Relaxed surfaces of Bi7Pt10O24 (P1)

Miller indices refer to the conventional cell with roughly a = 10.7 Å, b = 5.9 Å, c = 10.3 Å, alpha = 89.7°, beta = 61.0°, gamma = 74.6°. A slab's termination, or an adsorbate's site, needn't be the most stable one. Unless it was free, the lattice is the bulk crystal's, which may come from another functional.

A (100) slab (14 Bi, 48 O and 20 Pt atoms), relaxed in r2SCAN with the first 46 atoms held:
82
Lattice="5.8675 0 0 0.0421 10.2675 0 0 0 32.2873" pbc="T T F"
O 3.315 5.822 11.44
Pt 1.34 2.439 11.656
Pt 4.271 7.57 11.672
O 2.28 0.688 11.92
O 5.247 9.315 11.895
O 3.09 3.241 12.205
O 0.126 6.715 12.237
Bi 4.25 1.305 12.989
Pt 2.787 4.983 13.178
Pt 5.729 4.959 13.184
Bi 1.383 9.005 13.332
O 2.494 6.743 14.112
O 5.489 3.193 14.156
O 3.437 9.309 14.178
O 0.445 0.613 14.431
Pt 4.273 7.502 14.565
Pt 1.392 2.391 14.691
O 2.25 4.177 14.924
O 5.16 5.744 14.931
O 3.257 1.761 15.141
O 0.181 8.252 15.156
Bi 4.713 10.207 15.963
Bi 4.22 3.664 16.124
Bi 1.277 6.421 16.163
O 2.328 8.226 17.105
O 5.247 1.769 17.18
O 3.263 5.763 17.33
O 0.342 4.189 17.359
Pt 1.211 2.409 17.672
Pt 4.123 7.531 17.654
O 2.122 0.643 18.015
O 5.012 9.331 18.046
O 0.028 6.746 18.121
O 2.979 3.2 18.153
Bi 1.282 9.04 18.905
Pt 2.713 4.97 19.089
Pt 5.629 4.994 19.091
Bi 4.057 1.194 19.2
O 2.441 6.75 19.998
O 5.324 3.279 20.088
O 0.227 0.697 20.374
O 3.219 9.335 20.351
Pt 1.184 2.444 20.605
Pt 4.162 7.581 20.59
O 2.16 4.189 20.828
O 5.102 5.83 20.853
Bi 4.333 1.144 7.535
O 5.291 3.079 8.176
O 2.674 6.797 8.35
O 0.363 0.705 8.421
O 3.545 9.397 8.436
Pt 1.245 2.497 8.755
Pt 4.326 7.577 8.828
O 2.153 4.237 9.131
O 5.198 5.823 9.113
O 3.052 1.646 9.203
O 0.19 8.344 9.26
Bi 4.241 4 9.943
Bi 1.364 6.293 9.978
Pt 2.844 10.122 10.162
Pt 5.839 10.073 10.18
O 5.503 1.587 11.078
O 2.554 8.424 11.166
O 0.359 4.162 11.438
O 2.938 1.636 21.234
O 0.044 8.366 21.157
Bi 1.175 6.367 21.875
Pt 2.714 10.11 22.148
Pt 5.609 10.133 22.093
Bi 4.095 3.518 22.361
O 5.272 1.615 23.002
O 2.496 8.335 23.121
O 0.476 4.236 23.415
O 3.219 5.786 23.533
Pt 1.151 2.33 23.59
Pt 4.275 7.509 23.733
O 1.994 0.53 23.909
O 5.235 9.265 23.877
O 2.83 3.216 24.224
O 0.324 6.893 24.244
Bi 1.245 8.899 24.812
Bi 1.795 5.019 24.892

A (100) slab (14 Bi, 48 O and 20 Pt atoms), relaxed in r2SCAN with the first 45 atoms held:
82
Lattice="5.8675 0 0 0.0421 10.2675 0 0 0 32.166" pbc="T T F"
O 0.397 4.193 11.457
O 3.315 5.822 11.48
Pt 1.34 2.439 11.696
Pt 4.271 7.57 11.711
O 5.247 9.315 11.934
O 2.28 0.688 11.959
O 3.09 3.241 12.244
O 0.126 6.715 12.276
Bi 4.25 1.305 13.028
Pt 2.787 4.983 13.217
Pt 5.729 4.959 13.224
Bi 1.383 9.005 13.372
O 5.489 3.193 14.196
O 2.494 6.743 14.151
O 3.437 9.309 14.218
O 0.445 0.613 14.47
Pt 4.273 7.502 14.604
Pt 1.392 2.391 14.73
O 2.25 4.177 14.964
O 5.16 5.744 14.971
O 3.257 1.761 15.181
O 0.181 8.252 15.196
Bi 4.713 10.207 16.003
Bi 4.22 3.664 16.163
Bi 1.277 6.421 16.203
O 2.328 8.226 17.144
O 5.247 1.769 17.219
O 0.342 4.189 17.398
O 3.263 5.763 17.369
Pt 1.211 2.409 17.711
Pt 4.123 7.531 17.694
O 2.122 0.643 18.054
O 5.012 9.331 18.085
O 2.979 3.2 18.192
O 0.028 6.746 18.16
Bi 1.282 9.04 18.944
Pt 2.713 4.97 19.128
Pt 5.629 4.994 19.13
Bi 4.057 1.194 19.239
O 2.441 6.75 20.037
O 5.324 3.279 20.127
O 0.227 0.697 20.413
O 3.219 9.335 20.39
Pt 1.184 2.444 20.645
Pt 4.162 7.581 20.629
Bi 4.309 1.389 7.507
Bi 1.396 8.586 7.509
O 5.307 3.116 8.126
O 2.398 6.886 8.174
O 0.329 0.636 8.325
O 3.267 9.36 8.347
Pt 1.281 2.462 8.67
Pt 4.224 7.552 8.695
O 2.141 4.223 9.101
O 5.108 5.807 9.094
O 3.061 1.648 9.215
O 0.153 8.341 9.225
Bi 4.185 4.004 10.026
Bi 1.249 6.064 10.163
Pt 2.803 10.127 10.206
Pt 5.755 10.119 10.193
O 5.475 1.618 11.1
O 2.551 8.422 11.192
O 2.2 4.169 20.894
O 5.105 5.836 20.876
O 0.044 8.391 21.126
O 2.923 1.633 21.27
Bi 1.202 6.615 22.002
Pt 5.597 10.087 22.145
Pt 2.692 10.108 22.171
Bi 4.029 3.651 22.437
O 2.49 8.306 22.999
O 5.269 1.504 23.095
O 3.038 5.766 23.424
Pt 4.208 7.455 23.511
Pt 1.129 2.223 23.633
O 0.232 4.001 23.627
O 5.184 9.085 23.711
O 2.13 0.626 23.818
O 0.147 6.607 23.984
O 2.695 3.296 24.186
Bi 1.52 5.107 24.887
